Relaxed surfaces of BaNiGe (Pnma)

Miller indices refer to the conventional cell with roughly a = 6.0 Å, b = 4.2 Å, c = 12.0 Å. A slab's termination, or an adsorbate's site, needn't be the most stable one. Unless it was free, the lattice is the bulk crystal's, which may come from another functional.

A (001) slab (4 Ba, 4 Ge and 4 Ni atoms), relaxed in RPBE:
12
Lattice="4.27 0 0 0 6.1311 0 0 0 25.5081" pbc="T T F"
Ba 3.203 5.363 8.011
Ge 1.068 2.144 8.298
Ni 3.203 2.461 9.228
Ni 1.068 3.722 10.093
Ge 3.203 3.914 11.128
Ba 1.068 0.79 11.545
Ba 1.068 3.855 13.963
Ge 3.203 0.848 14.38
Ni 1.068 0.656 15.415
Ni 3.203 5.526 16.28
Ge 1.068 5.21 17.21
Ba 3.203 2.297 17.498

A (001) slab with CO added as an adsorbate (8 Ba, 1 C, 8 Ge, 8 Ni and 1 O atoms), relaxed in RPBE with the first 14 atoms held:
26
Lattice="4.27 6.1311 0 -4.27 6.1311 0 0 0 25.5081" pbc="T T F"
Ba -1.068 5.363 6.761
Ba 3.203 5.363 6.761
Ge 1.068 2.144 7.048
Ge 1.068 8.275 7.048
Ni -1.068 2.461 7.978
Ni -1.068 8.592 7.978
Ni 1.068 3.722 8.843
Ni 1.068 9.853 8.843
Ge -1.068 3.914 9.878
Ge -1.068 10.045 9.878
Ba -3.203 6.921 10.295
Ba 1.068 6.921 10.295
Ba 1.068 3.855 12.713
Ba 1.068 9.986 12.713
Ge -1.067 7.055 13.139
Ge 3.203 6.986 13.308
Ni -3.21 6.803 14.193
Ni 1.076 6.804 14.193
Ni -1.067 5.724 15.085
Ni 3.203 5.851 15.709
Ge -3.118 5.083 15.859
Ge 0.984 5.084 15.859
Ba -1.063 2.615 16.371
Ba -1.071 8.434 16.356
C 3.203 5.746 17.457
O 3.203 5.538 18.627

A (001) slab with CO added as an adsorbate (8 Ba, 1 C, 8 Ge, 8 Ni and 1 O atoms), relaxed in RPBE with the first 14 atoms held:
26
Lattice="4.27 6.1311 0 -4.27 6.1311 0 0 0 25.5081" pbc="T T F"
Ba -1.068 5.363 6.761
Ba 3.203 5.363 6.761
Ge 1.068 2.144 7.048
Ge 1.068 8.275 7.048
Ni -1.068 2.461 7.978
Ni -1.068 8.592 7.978
Ni 1.068 3.722 8.843
Ni 1.068 9.853 8.843
Ge -1.068 3.914 9.878
Ge -1.068 10.045 9.878
Ba -3.203 6.921 10.295
Ba 1.068 6.921 10.295
Ba 1.068 3.855 12.713
Ba 1.068 9.986 12.713
Ge 3.206 6.993 13.122
Ge -1.069 7.019 13.154
Ni -3.205 6.782 14.131
Ni 1.074 6.759 14.13
Ni 3.203 5.57 15.038
Ni -1.062 5.586 15.053
Ge -3.2 5.234 15.934
Ge 1.07 5.188 15.935
Ba -1.081 2.328 16.31
Ba -1.115 8.512 16.396
C 1.197 2.93 18.553
O 0.32 3.066 19.31

A (001) slab (8 Ba, 8 Ge and 8 Ni atoms), relaxed in RPBE with the first 14 atoms held:
24
Lattice="4.27 6.1311 0 -4.27 6.1311 0 0 0 25.5081" pbc="T T F"
Ba -1.068 5.363 6.761
Ba 3.203 5.363 6.761
Ge 1.068 2.144 7.048
Ge 1.068 8.275 7.048
Ni -1.068 2.461 7.978
Ni -1.068 8.592 7.978
Ni 1.068 3.722 8.843
Ni 1.068 9.853 8.843
Ge -1.068 3.914 9.878
Ge -1.068 10.045 9.878
Ba -3.203 6.921 10.295
Ba 1.068 6.921 10.295
Ba 1.068 3.855 12.713
Ba 1.068 9.986 12.713
Ge -1.067 6.971 13.129
Ge 3.203 6.971 13.129
Ni -3.203 6.783 14.162
Ni 1.068 6.783 14.162
Ni -1.067 5.517 15.03
Ni 3.203 5.519 15.031
Ge -3.203 5.208 15.959
Ge 1.068 5.208 15.959
Ba -1.068 2.296 16.236
Ba -1.067 8.423 16.235
